Relaxed structures: ScPdCuGe2

Biaxial strain was applied to ScPdCuGe2 in the (001) plane. Positive strain is tensile. The atoms and the rest of the lattice relaxed, so that the only stress is the imposed one.

ScPdCuGe2 (I-4m2), relaxed in optB86b-vdW (VASP):
{"group": "I-4m2", "cell": {"a": 3.938, "c": 10.72}, "sites": [["Cu", "2d", 0, 0.5, 0.75], ["Ge", "4e", 0, 0, 0.3884], ["Pd", "2c", 0, 0.5, 0.25], ["Sc", "2a", 0, 0, 0]]}

ScPdCuGe2 (I-4m2), relaxed in r2SCAN+D3(BJ)-ATM (our DFT code):
{"group": "I-4m2", "cell": {"a": 3.917, "c": 10.579}, "sites": [["Cu", "2d", 0, 0.5, 0.75], ["Ge", "4e", 0, 0, 0.3886], ["Pd", "2c", 0, 0.5, 0.25], ["Sc", "2a", 0, 0, 0]]}

ScPdCuGe2 (I-4m2), relaxed in rMS-RPBEl (VASP):
{"group": "I-4m2", "cell": {"a": 3.967, "c": 10.494}, "sites": [["Cu", "2d", 0, 0.5, 0.75], ["Ge", "4e", 0, 0, 0.3863], ["Pd", "2c", 0, 0.5, 0.25], ["Sc", "2a", 0, 0, 0]]}

ScPdCuGe2 (I-4m2), relaxed in HISS (our DFT code):
{"group": "I-4m2", "cell": {"a": 3.924, "c": 10.608}, "sites": [["Cu", "2d", 0, 0.5, 0.75], ["Ge", "4e", 0, 0, 0.3894], ["Pd", "2c", 0, 0.5, 0.25], ["Sc", "2a", 0, 0, 0]]}

ScPdCuGe2 (I-4m2), relaxed in WC (SIESTA):
{"group": "I-4m2", "cell": {"a": 3.92, "c": 10.66}, "sites": [["Cu", "2d", 0, 0.5, 0.75], ["Ge", "4e", 0, 0, 0.3886], ["Pd", "2c", 0, 0.5, 0.25], ["Sc", "2a", 0, 0, 0]]}

ScPdCuGe2 (I-4m2), -1.2% biaxial strain in the (001) plane, relaxed in r2SCAN (our DFT code):
{"group": "I-4m2", "cell": {"a": 3.889, "c": 10.721}, "sites": [["Cu", "2d", 0, 0.5, 0.75], ["Ge", "4e", 0, 0, 0.3896], ["Pd", "2c", 0, 0.5, 0.25], ["Sc", "2a", 0, 0, 0]]}

ScPdCuGe2 (I-4m2), -1.2% biaxial strain in the (001) plane, relaxed in PBEsol (our DFT code):
{"group": "I-4m2", "cell": {"a": 3.86, "c": 10.683}, "sites": [["Cu", "2d", 0, 0.5, 0.75], ["Ge", "4e", 0, 0, 0.3895], ["Pd", "2c", 0, 0.5, 0.25], ["Sc", "2a", 0, 0, 0]]}

ScPdCuGe2 (I-4m2), -1.2% biaxial strain in the (001) plane, relaxed in optB86b-vdW (VASP):
{"group": "I-4m2", "cell": {"a": 3.891, "c": 10.849}, "sites": [["Cu", "2d", 0, 0.5, 0.75], ["Ge", "4e", 0, 0, 0.3897], ["Pd", "2c", 0, 0.5, 0.25], ["Sc", "2a", 0, 0, 0]]}

ScPdCuGe2 (I-4m2), -1.2% biaxial strain in the (001) plane, relaxed in r2SCAN+D3(BJ)-ATM (our DFT code):
{"group": "I-4m2", "cell": {"a": 3.87, "c": 10.702}, "sites": [["Cu", "2d", 0, 0.5, 0.75], ["Ge", "4e", 0, 0, 0.3899], ["Pd", "2c", 0, 0.5, 0.25], ["Sc", "2a", 0, 0, 0]]}

ScPdCuGe2 (I-4m2), -1.2% biaxial strain in the (001) plane, relaxed in rMS-RPBEl (VASP):
{"group": "I-4m2", "cell": {"a": 3.92, "c": 10.632}, "sites": [["Cu", "2d", 0, 0.5, 0.75], ["Ge", "4e", 0, 0, 0.3881], ["Pd", "2c", 0, 0.5, 0.25], ["Sc", "2a", 0, 0, 0]]}

ScPdCuGe2 (I-4m2), -1.2% biaxial strain in the (001) plane, relaxed in HSE06 (our DFT code):
{"group": "I-4m2", "cell": {"a": 3.89, "c": 10.77}, "sites": [["Cu", "2d", 0, 0.5, 0.75], ["Ge", "4e", 0, 0, 0.3903], ["Pd", "2c", 0, 0.5, 0.25], ["Sc", "2a", 0, 0, 0]]}

ScPdCuGe2 (I-4m2), -1.2% biaxial strain in the (001) plane, relaxed in WC (SIESTA):
{"group": "I-4m2", "cell": {"a": 3.873, "c": 10.786}, "sites": [["Cu", "2d", 0, 0.5, 0.75], ["Ge", "4e", 0, 0, 0.3899], ["Pd", "2c", 0, 0.5, 0.25], ["Sc", "2a", 0, 0, 0]]}

ScPdCuGe2 (I-4m2), -2.4% biaxial strain in the (001) plane, relaxed in r2SCAN (our DFT code):
{"group": "I-4m2", "cell": {"a": 3.841, "c": 10.847}, "sites": [["Cu", "2d", 0, 0.5, 0.75], ["Ge", "4e", 0, 0, 0.3909], ["Pd", "2c", 0, 0.5, 0.25], ["Sc", "2a", 0, 0, 0]]}

ScPdCuGe2 (I-4m2), -2.4% biaxial strain in the (001) plane, relaxed in PBEsol (our DFT code):
{"group": "I-4m2", "cell": {"a": 3.813, "c": 10.811}, "sites": [["Cu", "2d", 0, 0.5, 0.75], ["Ge", "4e", 0, 0, 0.3908], ["Pd", "2c", 0, 0.5, 0.25], ["Sc", "2a", 0, 0, 0]]}

ScPdCuGe2 (I-4m2), -2.4% biaxial strain in the (001) plane, relaxed in optB86b-vdW (VASP):
{"group": "I-4m2", "cell": {"a": 3.844, "c": 10.983}, "sites": [["Cu", "2d", 0, 0.5, 0.75], ["Ge", "4e", 0, 0, 0.391], ["Pd", "2c", 0, 0.5, 0.25], ["Sc", "2a", 0, 0, 0]]}

ScPdCuGe2 (I-4m2), -2.4% biaxial strain in the (001) plane, relaxed in r2SCAN+D3(BJ)-ATM (our DFT code):
{"group": "I-4m2", "cell": {"a": 3.823, "c": 10.828}, "sites": [["Cu", "2d", 0, 0.5, 0.75], ["Ge", "4e", 0, 0, 0.3911], ["Pd", "2c", 0, 0.5, 0.25], ["Sc", "2a", 0, 0, 0]]}

ScPdCuGe2 (I-4m2), -2.4% biaxial strain in the (001) plane, relaxed in rMS-RPBEl (VASP):
{"group": "I-4m2", "cell": {"a": 3.872, "c": 10.755}, "sites": [["Cu", "2d", 0, 0.5, 0.75], ["Ge", "4e", 0, 0, 0.3892], ["Pd", "2c", 0, 0.5, 0.25], ["Sc", "2a", 0, 0, 0]]}

ScPdCuGe2 (I-4m2), -2.4% biaxial strain in the (001) plane, relaxed in HSE06 (our DFT code):
{"group": "I-4m2", "cell": {"a": 3.843, "c": 10.893}, "sites": [["Cu", "2d", 0, 0.5, 0.75], ["Ge", "4e", 0, 0, 0.3916], ["Pd", "2c", 0, 0.5, 0.25], ["Sc", "2a", 0, 0, 0]]}

ScPdCuGe2 (I-4m2), -2.4% biaxial strain in the (001) plane, relaxed in WC (SIESTA):
{"group": "I-4m2", "cell": {"a": 3.826, "c": 10.912}, "sites": [["Cu", "2d", 0, 0.5, 0.75], ["Ge", "4e", 0, 0, 0.3912], ["Pd", "2c", 0, 0.5, 0.25], ["Sc", "2a", 0, 0, 0]]}

ScPdCuGe2 (I-4m2), -3.6% biaxial strain in the (001) plane, relaxed in r2SCAN (our DFT code):
{"group": "I-4m2", "cell": {"a": 3.794, "c": 10.978}, "sites": [["Cu", "2d", 0, 0.5, 0.75], ["Ge", "4e", 0, 0, 0.3921], ["Pd", "2c", 0, 0.5, 0.25], ["Sc", "2a", 0, 0, 0]]}

ScPdCuGe2 (I-4m2), -3.6% biaxial strain in the (001) plane, relaxed in PBEsol (our DFT code):
{"group": "I-4m2", "cell": {"a": 3.766, "c": 10.946}, "sites": [["Cu", "2d", 0, 0.5, 0.75], ["Ge", "4e", 0, 0, 0.3921], ["Pd", "2c", 0, 0.5, 0.25], ["Sc", "2a", 0, 0, 0]]}

ScPdCuGe2 (I-4m2), -3.6% biaxial strain in the (001) plane, relaxed in optB86b-vdW (VASP):
{"group": "I-4m2", "cell": {"a": 3.797, "c": 11.124}, "sites": [["Cu", "2d", 0, 0.5, 0.75], ["Ge", "4e", 0, 0, 0.3923], ["Pd", "2c", 0, 0.5, 0.25], ["Sc", "2a", 0, 0, 0]]}

ScPdCuGe2 (I-4m2), -3.6% biaxial strain in the (001) plane, relaxed in r2SCAN+D3(BJ)-ATM (our DFT code):
{"group": "I-4m2", "cell": {"a": 3.776, "c": 10.961}, "sites": [["Cu", "2d", 0, 0.5, 0.75], ["Ge", "4e", 0, 0, 0.3924], ["Pd", "2c", 0, 0.5, 0.25], ["Sc", "2a", 0, 0, 0]]}

ScPdCuGe2 (I-4m2), -3.6% biaxial strain in the (001) plane, relaxed in rMS-RPBEl (VASP):
{"group": "I-4m2", "cell": {"a": 3.825, "c": 10.888}, "sites": [["Cu", "2d", 0, 0.5, 0.75], ["Ge", "4e", 0, 0, 0.3905], ["Pd", "2c", 0, 0.5, 0.25], ["Sc", "2a", 0, 0, 0]]}

ScPdCuGe2 (I-4m2), -3.6% biaxial strain in the (001) plane, relaxed in HSE06 (our DFT code):
{"group": "I-4m2", "cell": {"a": 3.796, "c": 11.018}, "sites": [["Cu", "2d", 0, 0.5, 0.75], ["Ge", "4e", 0, 0, 0.3928], ["Pd", "2c", 0, 0.5, 0.25], ["Sc", "2a", 0, 0, 0]]}

ScPdCuGe2 (I-4m2), -3.6% biaxial strain in the (001) plane, relaxed in HISS (our DFT code):
{"group": "I-4m2", "cell": {"a": 3.782, "c": 10.985}, "sites": [["Cu", "2d", 0, 0.5, 0.75], ["Ge", "4e", 0, 0, 0.3933], ["Pd", "2c", 0, 0.5, 0.25], ["Sc", "2a", 0, 0, 0]]}

ScPdCuGe2 (I-4m2), -3.6% biaxial strain in the (001) plane, relaxed in WC (SIESTA):
{"group": "I-4m2", "cell": {"a": 3.779, "c": 11.058}, "sites": [["Cu", "2d", 0, 0.5, 0.75], ["Ge", "4e", 0, 0, 0.3925], ["Pd", "2c", 0, 0.5, 0.25], ["Sc", "2a", 0, 0, 0]]}

ScPdCuGe2 (I-4m2), -3.6% biaxial strain in the (001) plane, other dimensions held, relaxed in r2SCAN (our DFT code):
{"group": "I-4m2", "cell": {"a": 3.794, "c": 10.596}, "sites": [["Cu", "2d", 0, 0.5, 0.75], ["Ge", "4e", 0, 0, 0.3909], ["Pd", "2c", 0, 0.5, 0.25], ["Sc", "2a", 0, 0, 0]]}

ScPdCuGe2 (I-4m2), -3.6% biaxial strain in the (001) plane, other dimensions held, relaxed in PBEsol (our DFT code):
{"group": "I-4m2", "cell": {"a": 3.766, "c": 10.557}, "sites": [["Cu", "2d", 0, 0.5, 0.75], ["Ge", "4e", 0, 0, 0.3909], ["Pd", "2c", 0, 0.5, 0.25], ["Sc", "2a", 0, 0, 0]]}

ScPdCuGe2 (I-4m2), -3.6% biaxial strain in the (001) plane, other dimensions held, relaxed in optB86b-vdW (VASP):
{"group": "I-4m2", "cell": {"a": 3.797, "c": 10.72}, "sites": [["Cu", "2d", 0, 0.5, 0.75], ["Ge", "4e", 0, 0, 0.391], ["Pd", "2c", 0, 0.5, 0.25], ["Sc", "2a", 0, 0, 0]]}

ScPdCuGe2 (I-4m2), -3.6% biaxial strain in the (001) plane, other dimensions held, relaxed in r2SCAN+D3(BJ)-ATM (our DFT code):
{"group": "I-4m2", "cell": {"a": 3.776, "c": 10.579}, "sites": [["Cu", "2d", 0, 0.5, 0.75], ["Ge", "4e", 0, 0, 0.3911], ["Pd", "2c", 0, 0.5, 0.25], ["Sc", "2a", 0, 0, 0]]}

ScPdCuGe2 (I-4m2), -3.6% biaxial strain in the (001) plane, other dimensions held, relaxed in rMS-RPBEl (VASP):
{"group": "I-4m2", "cell": {"a": 3.825, "c": 10.493}, "sites": [["Cu", "2d", 0, 0.5, 0.75], ["Ge", "4e", 0, 0, 0.3894], ["Pd", "2c", 0, 0.5, 0.25], ["Sc", "2a", 0, 0, 0]]}

ScPdCuGe2 (I-4m2), -3.6% biaxial strain in the (001) plane, other dimensions held, relaxed in HSE06 (our DFT code):
{"group": "I-4m2", "cell": {"a": 3.796, "c": 10.636}, "sites": [["Cu", "2d", 0, 0.5, 0.75], ["Ge", "4e", 0, 0, 0.3914], ["Pd", "2c", 0, 0.5, 0.25], ["Sc", "2a", 0, 0, 0]]}

ScPdCuGe2 (I-4m2), -3.6% biaxial strain in the (001) plane, other dimensions held, relaxed in WC (SIESTA):
{"group": "I-4m2", "cell": {"a": 3.779, "c": 10.66}, "sites": [["Cu", "2d", 0, 0.5, 0.75], ["Ge", "4e", 0, 0, 0.3911], ["Pd", "2c", 0, 0.5, 0.25], ["Sc", "2a", 0, 0, 0]]}
